Relaxed structures from a DFT study of interstitial H in amorphous InGaZnO4 of low density (5.24 g/cm³)

They can include metastable forms and reference structures, such as a clean host or a free molecule. Learned potentials proposed many of the starting structures, and made any amorphous part.

A periodic cell (24 Ga, 1 H, 24 In, 96 O and 24 Zn atoms, charge +1), relaxed in r2SCAN:
169
Lattice="13.1051 0 0 0 13.1051 0 0 0 13.1051" pbc="T T T"
Zn 10.687 4.502 0.143
Ga 9.703 7.636 0.142
O 5.697 12.629 0.053
Zn 5.011 1.811 0.155
O 0.263 10.465 0.229
O 5.173 4.034 0.304
O 1.32 5.432 0.312
O 11.436 8.159 0.346
O 9.342 5.877 0.523
Zn 7.547 10.1 0.537
In 2.543 7.109 0.615
O 5.644 9.442 0.557
Ga 4.671 11.057 0.567
Zn 12.438 12.08 0.699
O 3.231 1.278 0.79
O 2.859 11.3 0.843
O 10.799 13.089 0.964
O 6.623 6.625 1.123
O 8.731 8.745 1.24
O 8.098 11.85 1.249
O 6.364 1.972 1.587
O 10.238 3.253 1.668
Ga 0.55 4.395 1.658
O 12.04 5.432 1.757
In 1.541 0.788 1.856
O 0.412 2.572 1.907
Ga 8.108 5.949 1.889
Zn 5.503 7.991 1.862
Ga 5.63 3.679 2.026
In 12.525 7.483 2.045
O 1.301 8.248 1.973
Zn 1.414 10.317 1.989
Ga 9.536 12.62 2.243
In 6.493 12.988 2.181
O 3.792 6.996 2.287
Zn 11.724 2.065 2.373
In 8.435 2.609 2.493
O 7.288 4.371 2.528
O 5.086 11.435 2.466
O 0.314 12.116 2.497
Zn 9.901 9.294 2.602
O 8.284 0.674 3.075
In 10.745 4.739 3.332
O 1.308 5.047 3.257
O 10.143 11.189 3.349
O 4.431 3.795 3.378
O 9.153 6.219 3.381
O 11.382 8.446 3.443
Zn 3.246 5.376 3.473
O 10.943 0.789 3.566
O 2.529 10.224 3.607
O 2.487 0.614 3.677
O 5.575 8.555 3.795
In 3.304 8.364 3.889
In 3.643 12.037 3.911
Zn 5.888 10.396 4.042
O 5.383 0.567 4.061
In 12.13 12.273 4.109
O 12.062 3.296 4.212
O 7.341 11.573 4.225
O 9.197 3.449 4.306
O 8.736 8.889 4.429
Ga 0.424 4.306 4.732
Zn 8.11 4.986 4.701
Ga 8.896 10.732 4.694
In 4.654 2.359 4.917
O 11.746 5.903 4.855
Zn 7.046 7.947 4.946
O 3.332 6.639 4.99
In 10.343 7.52 5.043
Zn 10.52 2.038 5.058
Ga 1.755 1.281 5.235
O 1.872 3.117 5.229
In 7.112 0.296 5.31
O 6.691 6.051 5.4
O 4.487 10.881 5.447
O 0.264 0.34 5.561
O 9.028 0.83 5.979
O 6.585 2.325 6.034
Zn 4.794 5.927 5.957
O 11.525 11.635 5.953
O 3.359 1.057 6.163
O 9.368 5.925 6.191
O 4.254 3.978 6.319
O 8.865 11.02 6.483
O 0.41 4.681 6.593
In 11.233 4.875 6.643
O 10.487 2.981 6.837
Ga 2.383 3.998 6.866
Zn 9.98 12.538 6.902
O 7.386 8.355 6.965
O 10.511 8.628 6.958
Ga 12.77 12.528 7.086
O 6.191 12.569 7.056
In 8.506 2.542 7.176
Ga 4.761 11.396 7.151
In 7.685 6.238 7.399
Ga 8.854 9.428 7.399
Zn 5.644 3.396 7.526
O 2.597 5.557 7.825
O 5.414 6.531 7.823
O 0.296 10.975 7.865
Ga 3.119 1.011 7.986
In 12.224 9.303 7.988
O 7.39 4.189 8.051
Zn 0.601 5.961 8.133
O 11.325 0.075 8.185
O 1.145 0.359 8.238
Zn 5.652 8.38 8.203
O 2.344 2.736 8.326
O 0.563 7.871 8.269
O 3.616 12.346 8.332
H 0.661 1.144 8.534
O 5.172 10.168 8.461
Ga 6.282 0.369 8.612
O 4.952 1.733 8.62
O 11.546 5.657 8.551
O 7.922 1.135 8.687
Ga 3.988 5.923 8.93
O 8.441 10.113 9.041
O 12.493 2.782 9.141
O 8.624 6.608 9.281
Ga 11.293 1.407 9.417
Zn 1.25 11.641 9.373
Ga 1.112 3.263 9.621
O 4.913 4.426 9.588
O 9.847 2.599 9.733
Zn 11.107 4.117 9.735
O 3.534 7.495 9.78
O 11.147 9.046 9.829
Zn 6.661 10.412 9.797
Zn 7.045 4.621 9.941
O 1.019 5.04 9.993
In 10.725 6.99 9.968
In 1.532 8.021 10.125
Zn 4.184 11.781 10.145
O 6.109 12.429 10.152
Ga 5.068 2.723 10.259
O 6.295 8.434 10.264
Ga 8.328 1.794 10.38
O 0.826 10.024 10.496
Ga 7.668 7.312 10.696
O 6.88 2.843 10.762
In 9.481 10.111 10.771
O 2.347 12.319 10.827
O 1.239 2.267 11.146
O 11.551 0.891 11.181
O 12.901 7.389 11.162
O 10.956 5.33 11.28
O 4.353 1.638 11.447
O 6.944 5.802 11.437
O 9.182 8.05 11.505
In 4.54 8.459 11.489
O 8.486 0.444 11.623
O 4.267 10.532 11.619
O 7.623 10.701 11.688
In 13.099 5.386 11.77
In 12.3 9.371 11.873
O 10.859 11.003 11.937
Ga 7.016 12.441 11.883
In 2.493 0.881 12.022
Ga 12.786 1.88 12.142
O 2.399 8.491 12.139
In 2.065 10.613 12.156
Zn 10.272 12.887 12.205
O 4.34 6.732 12.578
O 12.35 3.566 12.699
Ga 5.764 5.663 12.863
O 0.522 0.487 13.079

A periodic cell (24 Ga, 1 H, 24 In, 96 O and 24 Zn atoms, charge +1), relaxed in HSE06:
169
Lattice="13.1051 0 0 0 13.1051 0 0 0 13.1051" pbc="T T T"
O 5.691 12.613 0.039
Zn 10.695 4.502 0.138
Ga 9.688 7.639 0.131
Zn 4.967 1.868 0.158
O 0.264 10.477 0.199
O 5.149 4.049 0.339
O 1.338 5.436 0.315
O 11.41 8.178 0.329
O 9.346 5.88 0.512
Zn 7.529 10.077 0.518
In 2.529 7.132 0.617
O 5.634 9.449 0.573
Ga 4.674 11.058 0.566
Zn 12.46 12.089 0.709
O 3.212 1.251 0.781
O 2.865 11.26 0.834
O 10.771 13.007 0.94
O 6.611 6.599 1.154
O 8.722 8.737 1.233
O 8.039 11.826 1.24
O 6.342 1.973 1.573
O 10.262 3.285 1.682
Ga 0.582 4.439 1.688
O 12.066 5.458 1.772
In 1.534 0.824 1.863
O 0.441 2.617 1.912
Ga 8.116 5.93 1.876
Zn 5.496 7.988 1.862
O 1.255 8.259 1.914
Ga 5.651 3.674 2.044
In 12.495 7.515 2.016
Zn 1.422 10.304 1.978
Ga 9.491 12.567 2.182
In 6.476 13.02 2.165
O 3.763 7.048 2.301
Zn 11.762 2.146 2.436
In 8.482 2.609 2.496
O 7.321 4.341 2.501
O 5.075 11.475 2.471
O 0.326 12.137 2.501
Zn 9.871 9.285 2.617
O 8.305 0.675 3
In 10.757 4.781 3.337
O 1.336 5.057 3.29
O 10.125 11.197 3.333
O 4.465 3.816 3.402
O 9.153 6.224 3.363
O 11.364 8.436 3.433
Zn 3.27 5.41 3.482
O 10.983 0.843 3.581
O 2.534 10.207 3.612
O 2.488 0.607 3.674
O 5.596 8.586 3.801
In 3.361 8.391 3.931
In 3.616 12.026 3.896
Zn 5.891 10.438 4.026
O 5.408 0.598 4.061
In 12.13 12.318 4.09
O 12.07 3.349 4.213
O 7.357 11.594 4.24
O 9.214 3.47 4.294
O 8.75 8.904 4.447
Ga 0.444 4.315 4.75
Zn 8.139 5.014 4.698
Ga 8.908 10.751 4.7
In 4.678 2.369 4.925
O 11.727 5.93 4.877
Zn 7.058 7.949 4.948
O 3.371 6.671 5.004
Zn 10.506 2.059 5.064
In 10.358 7.544 5.061
Ga 1.773 1.272 5.24
In 7.094 0.295 5.325
O 1.858 3.106 5.254
O 6.699 6.054 5.403
O 4.48 10.912 5.437
O 0.3 0.313 5.566
O 11.511 11.673 5.909
O 9.003 0.841 5.972
Zn 4.806 5.914 5.975
O 6.582 2.321 6.052
O 3.374 1.07 6.163
O 9.366 5.95 6.192
O 4.255 3.969 6.325
O 8.878 11.017 6.487
O 0.399 4.686 6.596
In 11.222 4.884 6.638
O 10.454 3.008 6.833
Ga 2.391 3.976 6.878
Zn 9.975 12.555 6.888
O 7.401 8.342 6.969
O 10.526 8.639 6.961
Ga 4.764 11.396 7.147
Ga 12.757 12.508 7.069
O 6.194 12.566 7.062
In 8.491 2.539 7.179
In 7.684 6.228 7.393
Ga 8.862 9.426 7.391
Zn 5.641 3.389 7.542
O 2.603 5.53 7.833
O 5.417 6.526 7.833
O 0.24 10.958 7.874
Ga 3.123 0.999 7.981
O 7.394 4.189 8.048
In 12.232 9.258 8.021
Zn 0.608 5.948 8.137
O 11.325 0.081 8.171
O 1.153 0.329 8.236
Zn 5.675 8.377 8.198
O 2.335 2.712 8.326
O 0.58 7.857 8.287
O 3.627 12.344 8.328
O 5.182 10.164 8.439
H 0.668 1.107 8.531
O 11.515 5.648 8.544
Ga 6.282 0.363 8.616
O 4.953 1.72 8.63
O 7.915 1.143 8.689
Ga 3.991 5.913 8.929
O 8.446 10.085 9.037
O 12.492 2.761 9.138
O 8.582 6.578 9.293
Ga 11.294 1.392 9.419
Zn 1.218 11.632 9.379
Ga 1.105 3.24 9.62
O 4.912 4.41 9.578
Zn 11.123 4.101 9.738
O 9.855 2.579 9.758
O 3.524 7.463 9.799
O 11.143 8.969 9.837
Zn 6.664 10.408 9.792
Zn 7.038 4.611 9.947
O 0.998 5.011 9.991
In 10.663 6.949 9.951
In 1.541 8.015 10.139
Zn 4.18 11.78 10.146
O 6.11 12.423 10.149
Ga 5.07 2.712 10.258
O 6.278 8.429 10.266
Ga 8.329 1.783 10.384
O 0.832 10.01 10.491
Ga 7.633 7.299 10.702
O 6.88 2.832 10.76
In 9.477 10.067 10.758
O 2.342 12.309 10.836
O 1.236 2.246 11.139
O 11.566 0.873 11.175
O 12.969 7.39 11.222
O 10.975 5.343 11.268
O 6.91 5.798 11.449
O 4.318 1.672 11.454
O 9.146 8.033 11.5
In 4.525 8.452 11.48
O 8.482 0.428 11.617
O 4.269 10.517 11.604
O 7.634 10.692 11.674
In 0.011 5.386 11.771
In 12.31 9.359 11.867
O 10.869 10.978 11.858
Ga 7.018 12.424 11.885
In 2.48 0.87 12.019
Ga 12.783 1.882 12.134
O 2.419 8.499 12.137
In 2.07 10.602 12.149
Zn 10.283 12.854 12.172
O 4.344 6.761 12.614
O 12.341 3.57 12.659
Ga 5.745 5.666 12.883
O 0.516 0.516 13.1

A periodic cell (24 Ga, 1 H, 24 In, 96 O and 24 Zn atoms, charge -1), relaxed in r2SCAN:
169
Lattice="13.1051 0 0 0 13.1051 0 0 0 13.1051" pbc="T T T"
Zn 5.005 1.922 0.029
O 5.674 12.631 0.038
Ga 9.675 7.667 0.133
Zn 10.735 4.57 0.155
O 0.255 10.486 0.187
O 5.127 4.058 0.268
O 1.352 5.487 0.299
O 11.414 8.196 0.299
O 9.349 5.913 0.542
O 5.626 9.452 0.517
Zn 7.512 10.136 0.527
In 2.543 7.17 0.589
Ga 4.657 11.07 0.55
O 3.22 1.328 0.693
Zn 12.409 12.073 0.685
O 2.843 11.319 0.833
O 10.762 13.036 0.99
O 6.59 6.6 1.066
O 8.701 8.78 1.22
O 8.044 11.856 1.3
O 6.341 2.006 1.519
O 10.261 3.276 1.633
Ga 0.513 4.38 1.571
In 1.555 0.765 1.769
O 12.029 5.487 1.763
Zn 5.505 7.988 1.808
Ga 8.07 5.967 1.874
O 1.27 8.303 1.93
O 0.454 2.555 1.989
Ga 5.609 3.707 1.982
In 12.503 7.529 2.015
Zn 1.416 10.346 1.987
In 6.431 13.042 2.146
O 3.776 7.069 2.27
Ga 9.481 12.642 2.263
In 8.443 2.644 2.44
O 5.09 11.417 2.444
Zn 11.752 2.13 2.472
O 7.267 4.379 2.499
O 0.297 12.106 2.468
Zn 9.839 9.341 2.604
O 8.235 0.727 3.075
O 1.293 5.062 3.192
O 4.362 3.828 3.287
In 10.729 4.8 3.328
Zn 3.217 5.431 3.424
O 9.09 6.248 3.385
O 11.326 8.469 3.403
O 10.105 11.215 3.357
O 2.49 0.623 3.586
O 10.882 0.833 3.575
O 2.547 10.259 3.615
O 5.61 8.6 3.757
In 3.368 8.422 3.9
In 3.676 12.072 3.925
O 5.318 0.542 3.989
Zn 5.937 10.447 4.029
In 12.093 12.305 4.067
O 12.057 3.358 4.192
O 9.223 3.489 4.238
O 7.354 11.657 4.287
O 8.694 8.941 4.426
Ga 0.467 4.298 4.681
Zn 8.062 4.931 4.726
Ga 8.889 10.78 4.738
In 4.544 2.364 4.804
O 11.718 5.986 4.839
Zn 7.024 7.932 4.944
O 3.353 6.675 4.96
In 10.272 7.538 5.011
Ga 1.709 1.282 5.122
Zn 10.435 2.075 5.081
O 1.903 3.114 5.177
In 7.127 0.459 5.266
O 6.655 6.044 5.387
O 0.232 0.344 5.458
O 4.547 10.926 5.46
O 6.508 2.447 5.655
O 11.478 11.688 5.903
Zn 4.751 5.914 5.996
O 3.284 0.991 6.082
O 9.001 0.962 6.118
O 9.339 5.933 6.188
O 4.25 3.974 6.283
O 0.448 4.701 6.535
O 8.871 11.02 6.529
In 11.262 4.965 6.626
O 10.608 3.054 6.8
Ga 2.419 3.985 6.857
O 10.472 8.597 6.943
Zn 9.953 12.573 6.925
O 7.373 8.325 6.963
Ga 12.785 12.538 7.046
Ga 4.884 11.51 7.137
O 6.302 12.701 7.06
Zn 5.798 3.294 7.28
In 7.637 6.201 7.4
Ga 8.83 9.406 7.398
In 8.817 2.556 7.607
O 2.632 5.566 7.797
O 5.403 6.516 7.844
O 0.212 10.921 7.832
Ga 2.764 0.857 7.856
O 7.406 4.15 7.993
In 12.179 9.271 7.966
O 11.31 0.072 8.144
Zn 0.642 5.93 8.129
O 1.043 0.275 8.168
O 0.526 7.837 8.246
Zn 5.594 8.38 8.2
O 2.354 2.687 8.269
O 3.815 12.514 8.331
O 5.239 10.207 8.397
O 5.24 1.96 8.604
O 11.563 5.581 8.585
Ga 6.337 0.471 8.657
O 8.083 1.03 8.881
Ga 3.975 5.914 8.993
O 8.432 10.043 9.056
O 12.432 2.631 9.188
O 8.627 6.486 9.31
Ga 1.068 3.146 9.519
Zn 0.938 11.79 9.461
Ga 12.056 0.862 9.605
Zn 11.133 3.947 9.745
O 3.531 7.592 9.704
O 9.344 3.226 9.773
O 11.137 8.984 9.842
Zn 6.659 10.44 9.78
O 0.999 4.935 9.905
Zn 7.733 4.513 10.03
O 4.64 4.615 10.039
In 10.766 6.909 9.999
In 1.535 8.092 10.065
Zn 4.177 11.887 10.145
O 6.137 12.445 10.149
Ga 5.134 2.903 10.225
O 6.294 8.438 10.246
H 12.851 12.764 10.338
Ga 8.348 1.848 10.542
O 0.799 10.05 10.482
Ga 7.648 7.296 10.673
In 9.484 10.1 10.77
O 2.359 12.351 10.806
O 6.885 2.908 10.895
O 12.948 7.375 11.136
O 1.148 2.303 11.153
O 11.247 1.309 11.311
O 4.373 1.679 11.322
O 11.049 5.251 11.312
O 7.048 5.757 11.43
O 9.166 8.041 11.487
In 4.529 8.502 11.455
O 4.27 10.575 11.588
In 0.095 5.368 11.711
O 7.639 10.73 11.686
O 8.454 0.504 11.78
In 12.305 9.381 11.835
O 10.878 11.079 11.848
In 2.506 0.965 11.913
Ga 6.997 12.465 11.873
O 2.401 8.541 12.109
In 2.06 10.667 12.12
Ga 12.731 1.965 12.241
Zn 10.263 12.945 12.226
O 4.357 6.785 12.557
Ga 5.75 5.641 12.731
O 12.514 3.666 12.904
O 0.457 0.503 13.048

A periodic cell (24 Ga, 1 H, 24 In, 96 O and 24 Zn atoms, charge -1), relaxed in HSE06:
169
Lattice="13.1051 0 0 0 13.1051 0 0 0 13.1051" pbc="T T T"
Zn 4.954 1.968 0.039
O 5.67 12.606 0.026
Ga 9.673 7.674 0.124
Zn 10.745 4.576 0.153
O 0.254 10.498 0.161
O 5.108 4.081 0.299
O 1.357 5.497 0.297
O 11.408 8.203 0.28
O 9.356 5.923 0.536
O 5.633 9.461 0.539
Zn 7.507 10.126 0.515
In 2.534 7.185 0.591
Ga 4.662 11.061 0.554
O 3.191 1.306 0.683
Zn 12.426 12.085 0.693
O 2.853 11.267 0.819
O 10.739 12.986 0.979
O 6.587 6.583 1.101
O 8.712 8.785 1.211
O 8.002 11.847 1.301
O 6.304 1.999 1.509
O 10.273 3.299 1.642
Ga 0.53 4.411 1.585
In 1.54 0.801 1.779
O 12.045 5.507 1.774
Zn 5.5 7.989 1.808
Ga 8.083 5.946 1.865
O 1.239 8.312 1.888
O 0.463 2.59 1.994
Ga 5.625 3.699 1.995
In 12.486 7.554 1.992
Zn 1.43 10.341 1.985
In 6.414 13.065 2.129
Ga 9.447 12.609 2.228
O 3.754 7.108 2.276
O 5.082 11.448 2.449
Zn 11.762 2.179 2.497
In 8.483 2.645 2.46
O 7.298 4.347 2.465
O 0.301 12.123 2.472
Zn 9.825 9.34 2.618
O 8.242 0.732 3.029
O 1.311 5.066 3.209
O 4.393 3.84 3.311
In 10.743 4.829 3.332
O 10.093 11.224 3.349
Zn 3.232 5.453 3.428
O 9.095 6.246 3.373
O 11.317 8.456 3.394
O 2.485 0.617 3.582
O 10.906 0.872 3.587
O 2.564 10.25 3.623
O 5.625 8.624 3.767
In 3.41 8.441 3.926
In 3.67 12.076 3.919
O 5.326 0.55 3.993
Zn 5.938 10.482 4.018
In 12.095 12.345 4.055
O 12.061 3.399 4.197
O 9.24 3.51 4.237
O 7.372 11.669 4.308
O 8.71 8.949 4.442
Ga 0.478 4.309 4.692
Zn 8.103 4.967 4.736
Ga 8.905 10.791 4.746
In 4.571 2.365 4.811
O 11.7 6.005 4.855
Zn 7.033 7.937 4.949
O 3.386 6.699 4.963
In 10.286 7.557 5.024
Ga 1.72 1.282 5.121
Zn 10.426 2.092 5.092
O 1.887 3.113 5.199
In 7.118 0.449 5.282
O 6.668 6.049 5.395
O 0.257 0.329 5.458
O 4.544 10.952 5.454
O 6.507 2.422 5.678
O 11.473 11.718 5.87
Zn 4.763 5.901 6.001
O 3.289 1.007 6.08
O 8.989 0.972 6.124
O 9.34 5.956 6.194
O 4.256 3.961 6.286
O 0.425 4.71 6.534
O 8.891 11.017 6.534
In 11.259 4.971 6.625
O 10.582 3.077 6.809
Ga 2.433 3.96 6.865
O 10.485 8.611 6.939
Zn 9.957 12.587 6.919
O 7.388 8.318 6.971
Ga 12.783 12.519 7.034
Ga 4.883 11.508 7.138
O 6.302 12.693 7.068
Zn 5.799 3.281 7.296
In 7.64 6.196 7.402
Ga 8.839 9.407 7.396
In 8.81 2.557 7.617
Ga 2.756 0.839 7.844
O 2.633 5.54 7.792
O 5.403 6.517 7.843
O 0.182 10.898 7.822
O 7.413 4.151 7.986
In 12.186 9.239 7.982
O 11.323 0.057 8.144
Zn 0.652 5.92 8.123
O 1.05 0.238 8.153
Zn 5.623 8.381 8.191
O 2.337 2.664 8.266
O 0.534 7.826 8.254
O 3.814 12.509 8.325
O 5.242 10.204 8.388
O 5.247 1.949 8.618
O 11.536 5.581 8.58
Ga 6.336 0.462 8.661
O 8.074 1.038 8.881
Ga 3.974 5.91 8.98
O 8.435 10.03 9.054
O 12.431 2.617 9.193
O 8.607 6.471 9.32
Zn 0.938 11.768 9.447
Ga 1.061 3.134 9.521
Ga 12.06 0.85 9.601
Zn 11.128 3.941 9.735
O 3.506 7.566 9.71
O 9.337 3.217 9.786
O 11.13 8.942 9.838
Zn 6.66 10.431 9.783
O 0.98 4.917 9.907
Zn 7.726 4.508 10.038
O 4.637 4.603 10.008
In 10.747 6.887 9.999
In 1.526 8.085 10.072
Zn 4.173 11.868 10.14
O 6.133 12.439 10.148
Ga 5.126 2.898 10.228
O 6.284 8.426 10.245
H 12.869 12.766 10.345
Ga 8.334 1.844 10.543
O 0.8 10.035 10.478
Ga 7.631 7.285 10.678
In 9.48 10.072 10.759
O 2.36 12.333 10.819
O 6.876 2.905 10.894
O 1.147 2.28 11.144
O 12.964 7.374 11.151
O 11.259 1.291 11.308
O 4.339 1.706 11.333
O 11.06 5.257 11.305
O 7.029 5.759 11.447
In 4.506 8.482 11.425
O 9.148 8.032 11.483
O 4.268 10.54 11.566
In 0.101 5.373 11.71
O 7.65 10.726 11.675
O 8.445 0.494 11.769
In 12.308 9.384 11.828
O 10.873 11.06 11.799
In 2.492 0.947 11.909
Ga 6.993 12.452 11.87
O 2.399 8.528 12.099
In 2.066 10.645 12.114
Ga 12.73 1.972 12.232
Zn 10.261 12.927 12.21
O 4.367 6.812 12.586
Ga 5.744 5.653 12.758
O 12.518 3.675 12.885
O 0.447 0.53 13.069

A periodic cell (24 Ga, 24 In, 96 O and 24 Zn atoms), relaxed in r2SCAN:
168
Lattice="13.1051 0 0 0 13.1051 0 0 0 13.1051" pbc="T T T"
O 5.688 12.66 0.038
Zn 5.009 1.761 0.092
Zn 10.694 4.545 0.1
Ga 9.703 7.649 0.109
O 0.263 10.479 0.224
O 5.129 4.056 0.259
O 1.334 5.457 0.29
O 11.432 8.192 0.324
O 9.334 5.898 0.502
Zn 7.535 10.085 0.508
In 2.553 7.129 0.564
O 5.636 9.457 0.556
Ga 4.669 11.077 0.552
Zn 12.442 12.089 0.711
O 3.214 1.286 0.773
O 2.858 11.302 0.85
O 10.793 13.073 0.918
O 6.611 6.645 1.069
O 8.729 8.751 1.215
O 8.064 11.852 1.191
O 6.342 1.977 1.539
O 10.251 3.285 1.644
Ga 0.512 4.4 1.597
O 12.031 5.475 1.754
Zn 5.502 7.995 1.849
In 1.541 0.805 1.862
O 0.422 2.583 1.942
Ga 8.084 5.964 1.854
Ga 5.604 3.678 1.965
In 12.528 7.513 2.024
O 1.321 8.263 1.979
Zn 1.417 10.345 1.989
O 3.793 6.992 2.238
Ga 9.519 12.607 2.171
In 6.489 13.009 2.181
Zn 11.728 2.11 2.412
In 8.434 2.635 2.436
O 7.267 4.375 2.456
O 5.073 11.463 2.459
O 0.309 12.132 2.505
Zn 9.893 9.307 2.579
O 8.313 0.694 2.989
O 1.283 5.041 3.221
O 4.43 3.813 3.342
In 10.724 4.776 3.313
O 10.111 11.201 3.305
Zn 3.218 5.366 3.422
O 9.112 6.238 3.359
O 11.362 8.451 3.423
O 10.965 0.813 3.581
O 2.53 10.244 3.615
O 2.45 0.608 3.703
In 3.245 8.353 3.818
O 5.541 8.578 3.783
In 3.637 12.062 3.913
O 5.382 0.62 4.038
Zn 5.864 10.414 4.04
In 12.16 12.319 4.148
O 12.025 3.325 4.203
O 7.31 11.621 4.186
O 9.165 3.471 4.266
O 8.697 8.915 4.402
Ga 8.866 10.765 4.649
Ga 0.423 4.278 4.699
Zn 8.094 5.01 4.698
In 4.675 2.425 4.918
O 11.689 5.932 4.858
O 3.287 6.64 4.931
Zn 7.015 7.958 4.935
Zn 10.458 2.048 5.05
In 10.295 7.536 5.026
O 1.874 3.106 5.205
In 7.047 0.313 5.334
Ga 1.769 1.268 5.294
O 6.653 6.066 5.374
O 4.519 10.985 5.475
O 0.309 0.3 5.667
Zn 4.749 5.968 5.921
O 11.471 11.658 5.936
O 8.96 0.856 5.956
O 6.543 2.359 6.061
O 3.421 1.083 6.154
O 9.315 5.946 6.189
O 4.233 4.016 6.311
O 8.787 11.033 6.438
O 0.38 4.665 6.555
In 11.196 4.884 6.637
O 10.424 3.003 6.817
Ga 2.356 4.024 6.835
O 10.465 8.643 6.931
Zn 9.89 12.554 6.891
O 7.348 8.364 6.959
In 8.441 2.591 7.147
O 6.203 12.638 7.137
Ga 4.742 11.49 7.194
Ga 12.71 12.474 7.172
In 7.623 6.243 7.409
Ga 8.814 9.45 7.365
Zn 5.594 3.567 7.631
O 2.55 5.601 7.759
O 5.356 6.583 7.775
O 0.35 10.873 7.763
In 12.201 9.29 7.939
Ga 3.352 1.144 7.986
O 7.388 4.223 8.075
Zn 0.557 5.927 8.141
O 2.285 2.669 8.23
Zn 5.601 8.429 8.187
O 11.135 12.995 8.243
O 0.514 7.839 8.253
O 3.549 12.444 8.348
O 5.142 10.229 8.474
O 11.526 5.615 8.557
O 0.561 0.299 8.662
Ga 6.402 0.455 8.684
O 5.042 1.79 8.653
O 8.048 1.223 8.765
Ga 3.933 5.962 8.889
O 8.42 10.128 9.013
O 12.368 2.804 9.126
Ga 12.064 1.001 9.345
O 8.621 6.561 9.293
O 4.728 4.403 9.45
Zn 1.184 11.7 9.369
Ga 1.035 3.168 9.517
O 3.523 7.557 9.727
Zn 11.046 4.033 9.774
O 11.149 9.012 9.81
Zn 6.649 10.444 9.798
O 1.025 4.958 9.921
In 10.724 6.962 9.95
Zn 7.741 4.492 10.095
In 1.534 8.096 10.062
O 9.354 3.349 10.245
O 6.287 8.448 10.232
Zn 4.193 11.894 10.184
O 6.14 12.473 10.175
Ga 5.074 2.855 10.313
Ga 8.356 1.867 10.498
O 0.823 10.075 10.481
Ga 7.634 7.3 10.677
In 9.488 10.104 10.725
O 6.808 2.829 10.858
O 2.372 12.336 10.861
O 11.524 1.008 11.136
O 1.165 2.289 11.119
O 12.991 7.417 11.17
O 11.052 5.39 11.319
O 4.283 1.692 11.4
O 6.959 5.763 11.388
O 9.154 8.058 11.48
In 4.536 8.495 11.46
O 4.301 10.57 11.617
O 8.519 0.457 11.663
In 0.063 5.388 11.705
O 7.636 10.705 11.667
In 12.316 9.378 11.848
O 10.886 11.02 11.851
Ga 7.058 12.45 11.919
In 2.445 0.935 11.998
O 2.422 8.538 12.12
In 2.071 10.649 12.148
Zn 10.324 12.894 12.132
Ga 12.753 1.932 12.181
O 4.346 6.743 12.51
O 12.413 3.62 12.788
Ga 5.768 5.66 12.798
O 0.492 0.52 13.086
